Relaxed structures from a DFT study of C on O's site next to Si on Zr's site in ZrO2 (P21/c); at a 3-fold site of O

They can include metastable forms, forms that only their symmetry keeps from distorting, and reference structures, such as a clean host or a free molecule. Many lattices were held, and may come from another functional. Learned potentials proposed many of the starting structures, and made any amorphous part.

A supercell with the defect (1 C, 47 O, 1 Si and 23 Zr atoms, charge +4), relaxed in r2SCAN:
72
Lattice="-6.0151 5.2249 5.2704 -6.0151 -5.2249 5.2704 3.43 0 10.5114" pbc="T T T"
O -3.468 0.871 3.372
Zr -1.746 -0.182 3.743
Zr -4.608 -2.823 4.135
Zr -4.648 2.368 4.141
O -2.938 -1.692 4.443
O -1.113 1.28 5.133
O -5.717 -1.281 5.366
O -0.635 -1.264 5.439
O -3.86 -3.571 5.988
O -3.914 1.727 6.029
Zr -2.234 -2.375 6.338
Zr -2.206 2.824 6.368
Zr -7.2 2.8 6.546
Zr -5.092 0.214 6.79
Zr 0.046 0.188 6.833
O -3.398 -0.864 7.086
O -6.697 -3.9 7.756
O -6.665 1.335 7.84
O -1.498 1.331 7.786
O -6.225 -1.341 8.015
O -6.185 3.885 8.045
O -1.192 -1.45 8.113
O -9.412 1.014 8.516
O -4.357 -4.287 8.639
O -4.344 0.968 8.676
O 0.792 0.811 8.78
Zr 2.616 -0.056 8.906
Zr -7.782 -0.223 9.007
Zr -2.705 -0.128 9.002
Si -1.253 -2.682 9.279
Zr -5.571 -2.833 9.415
Zr -5.556 2.394 9.514
O -9.027 -1.653 9.759
O -3.86 -1.694 9.756
O -3.897 3.559 9.854
O -1.95 1.242 10.43
O -1.48 -1.43 10.52
O -7.137 1.26 10.464
O -6.645 -1.264 10.662
O 0.38 1.74 11.318
O -4.781 -3.576 11.355
O -4.776 1.656 11.361
Zr -3.158 -2.358 11.649
Zr -3.079 2.797 11.671
Zr -6.035 0.198 12.045
Zr -0.773 0.198 11.998
Zr -11.126 0.248 12.054
O 0.901 -0.996 12.218
O -9.468 -0.943 12.407
O -4.302 -0.855 12.431
O -4.348 4.156 12.597
O -2.398 -3.913 13
O -2.377 1.322 13.051
O -1.889 -1.37 13.206
O -7.58 1.418 13.169
O -1.858 3.922 13.232
O -7.089 -1.299 13.294
O -5.067 1.033 14.076
Zr -8.724 -0.264 14.266
Zr -3.322 -0.284 14.29
Zr -6.391 -2.811 14.702
O -4.671 -1.683 14.98
C -5.662 1.707 14.954
O -2.771 -3.908 15.648
O -8.048 1.384 15.594
O -2.793 1.267 15.681
O -2.616 3.937 15.794
O -7.533 -1.257 15.892
O -5.375 1.563 16.21
Zr -3.907 -2.393 16.875
Zr -6.835 0.12 17.315
O -5.124 -0.896 17.612

A supercell with the defect (1 C, 47 O, 1 Si and 23 Zr atoms, charge +4), relaxed in HSE06:
72
Lattice="-6.0151 5.2249 5.2704 -6.0151 -5.2249 5.2704 3.43 0 10.5114" pbc="T T T"
O -3.459 0.886 3.362
Zr -1.749 -0.181 3.745
Zr -4.6 -2.819 4.138
Zr -4.647 2.365 4.149
O -2.943 -1.68 4.459
O -1.1 1.285 5.123
O -5.73 -1.28 5.368
O -0.644 -1.261 5.445
O -3.853 -3.575 5.978
O -3.904 1.714 6.016
Zr -2.236 -2.374 6.339
Zr -2.213 2.827 6.364
Zr -7.208 2.806 6.554
Zr -5.089 0.216 6.792
Zr 0.055 0.203 6.823
O -3.408 -0.873 7.098
O -6.685 -3.9 7.749
O -6.659 1.335 7.835
O -1.49 1.327 7.778
O -6.236 -1.34 8.018
O -1.212 -1.458 8.119
O -6.199 3.885 8.05
O -9.412 1.013 8.515
O -4.35 -4.277 8.624
O 0.806 0.835 8.749
O -4.338 0.978 8.663
Zr 2.619 -0.044 8.893
Zr -7.786 -0.225 9.008
Zr -2.707 -0.128 8.996
Si -1.261 -2.69 9.281
Zr -5.563 -2.83 9.41
Zr -5.551 2.392 9.516
O -3.868 -1.677 9.768
O -9.038 -1.642 9.776
O -3.901 3.562 9.86
O -1.939 1.24 10.426
O -1.489 -1.433 10.522
O -7.125 1.262 10.461
O -6.658 -1.262 10.664
O -4.776 -3.573 11.335
O 0.393 1.72 11.297
O -4.771 1.648 11.352
Zr -3.159 -2.354 11.642
Zr -3.087 2.797 11.665
Zr -6.034 0.193 12.043
Zr -0.77 0.205 12.009
Zr -11.121 0.256 12.055
O 0.889 -1.007 12.244
O -9.479 -0.954 12.419
O -4.308 -0.862 12.444
O -4.341 4.17 12.588
O -2.387 -3.912 12.995
O -2.368 1.325 13.05
O -1.9 -1.367 13.213
O -7.572 1.41 13.162
O -1.867 3.923 13.236
O -7.1 -1.302 13.293
O -5.067 1.036 14.08
Zr -8.727 -0.267 14.261
Zr -3.326 -0.286 14.29
Zr -6.389 -2.815 14.704
O -4.679 -1.673 14.997
C -5.664 1.699 14.956
O -2.757 -3.906 15.64
O -8.06 1.385 15.584
O -2.781 1.266 15.681
O -2.647 3.941 15.794
O -7.542 -1.259 15.897
O -5.376 1.564 16.205
Zr -3.909 -2.393 16.869
Zr -6.835 0.103 17.33
O -5.135 -0.914 17.631

A supercell with the defect (1 C, 47 O, 1 Si and 23 Zr atoms, charge +4), relaxed in PBEsol:
72
Lattice="-6.0151 5.2249 5.2704 -6.0151 -5.2249 5.2704 3.43 0 10.5114" pbc="T T T"
O -3.464 0.871 3.373
Zr -1.74 -0.19 3.74
Zr -4.608 -2.827 4.139
Zr -4.648 2.361 4.144
O -2.938 -1.694 4.442
O -1.111 1.279 5.133
O -5.718 -1.28 5.369
O -0.634 -1.26 5.432
O -3.863 -3.557 5.995
O -3.917 1.733 6.034
Zr -2.233 -2.363 6.336
Zr -2.204 2.831 6.366
Zr -7.191 2.811 6.546
Zr -5.095 0.22 6.793
Zr 0.046 0.203 6.825
O -3.395 -0.852 7.082
O -6.694 -3.898 7.756
O -6.666 1.338 7.843
O -1.497 1.334 7.786
O -6.227 -1.342 8.013
O -6.179 3.884 8.046
O -1.191 -1.442 8.104
O -9.42 0.996 8.532
O -4.359 -4.296 8.643
O -4.351 0.954 8.683
O 0.8 0.82 8.766
Zr 2.624 -0.05 8.895
Zr -7.779 -0.231 9.007
Zr -2.701 -0.133 9.001
Si -1.263 -2.685 9.28
Zr -5.573 -2.84 9.412
Zr -5.56 2.385 9.516
O -3.847 -1.711 9.742
O -9.022 -1.664 9.757
O -3.89 3.542 9.843
O -1.946 1.242 10.43
O -1.486 -1.419 10.527
O -7.137 1.259 10.465
O -6.645 -1.261 10.659
O -4.786 -3.561 11.35
O 0.387 1.734 11.312
O -4.779 1.663 11.368
Zr -3.158 -2.349 11.648
Zr -3.075 2.803 11.667
Zr -6.042 0.206 12.046
Zr -0.774 0.205 12.005
Zr -11.124 0.257 12.054
O 0.903 -0.995 12.231
O -9.466 -0.937 12.401
O -4.303 -0.849 12.427
O -4.338 4.18 12.573
O -2.392 -3.906 13.001
O -2.375 1.323 13.052
O -1.891 -1.371 13.21
O -7.589 1.415 13.16
O -1.86 3.919 13.23
O -7.091 -1.301 13.292
O -5.076 1.016 14.082
Zr -8.723 -0.272 14.266
Zr -3.32 -0.29 14.292
Zr -6.392 -2.818 14.703
O -4.67 -1.685 14.98
C -5.669 1.696 14.964
O -2.769 -3.907 15.647
O -8.055 1.371 15.604
O -2.792 1.267 15.683
O -2.614 3.944 15.791
O -7.532 -1.26 15.893
O -5.372 1.569 16.224
Zr -3.903 -2.388 16.872
Zr -6.837 0.119 17.321
O -5.126 -0.899 17.614

A supercell with the defect (1 C, 47 O, 1 Si and 23 Zr atoms, charge +4), relaxed in RPBE:
72
Lattice="-6.0151 5.2249 5.2704 -6.0151 -5.2249 5.2704 3.43 0 10.5114" pbc="T T T"
O -3.475 0.854 3.391
Zr -1.741 -0.186 3.746
Zr -4.614 -2.828 4.137
Zr -4.647 2.366 4.14
O -2.926 -1.711 4.422
O -1.121 1.277 5.138
O -5.704 -1.279 5.366
O -0.626 -1.263 5.437
O -3.868 -3.561 6.003
O -3.924 1.748 6.048
Zr -2.235 -2.371 6.338
Zr -2.198 2.828 6.369
Zr -7.194 2.807 6.543
Zr -5.092 0.221 6.789
Zr 0.043 0.185 6.84
O -3.383 -0.842 7.063
O -6.706 -3.897 7.76
O -6.673 1.339 7.845
O -1.502 1.338 7.789
O -6.213 -1.343 8.012
O -6.17 3.887 8.044
O -1.174 -1.443 8.106
O -9.421 1.002 8.529
O -4.365 -4.302 8.655
O -4.351 0.953 8.692
O 0.77 0.773 8.82
Zr 2.609 -0.065 8.912
Zr -7.78 -0.227 9.004
Zr -2.699 -0.13 9.002
Si -1.26 -2.681 9.284
Zr -5.573 -2.839 9.414
Zr -5.56 2.39 9.515
O -9.017 -1.665 9.742
O -3.837 -1.721 9.73
O -3.894 3.552 9.845
O -1.958 1.241 10.432
O -1.467 -1.42 10.53
O -7.148 1.256 10.467
O -6.629 -1.264 10.657
O 0.37 1.761 11.342
O -4.788 -3.569 11.378
O -4.779 1.66 11.368
Zr -3.159 -2.354 11.653
Zr -3.075 2.799 11.671
Zr -6.04 0.204 12.043
Zr -0.77 0.199 11.995
Zr -11.128 0.248 12.054
O 0.912 -0.984 12.195
O -9.458 -0.932 12.391
O -4.295 -0.843 12.414
O -4.353 4.15 12.598
O -2.413 -3.911 13.008
O -2.383 1.322 13.051
O -1.877 -1.373 13.205
O -7.596 1.417 13.167
O -1.852 3.918 13.229
O -7.076 -1.299 13.293
O -5.055 1.052 14.071
Zr -8.72 -0.269 14.267
Zr -3.314 -0.285 14.288
Zr -6.391 -2.814 14.704
O -4.66 -1.696 14.957
C -5.663 1.718 14.957
O -8.05 1.37 15.612
O -2.784 -3.911 15.655
O -2.799 1.267 15.683
O -2.602 3.939 15.79
O -7.524 -1.26 15.89
O -5.376 1.578 16.223
Zr -3.903 -2.389 16.875
Zr -6.84 0.128 17.314
O -5.113 -0.876 17.589
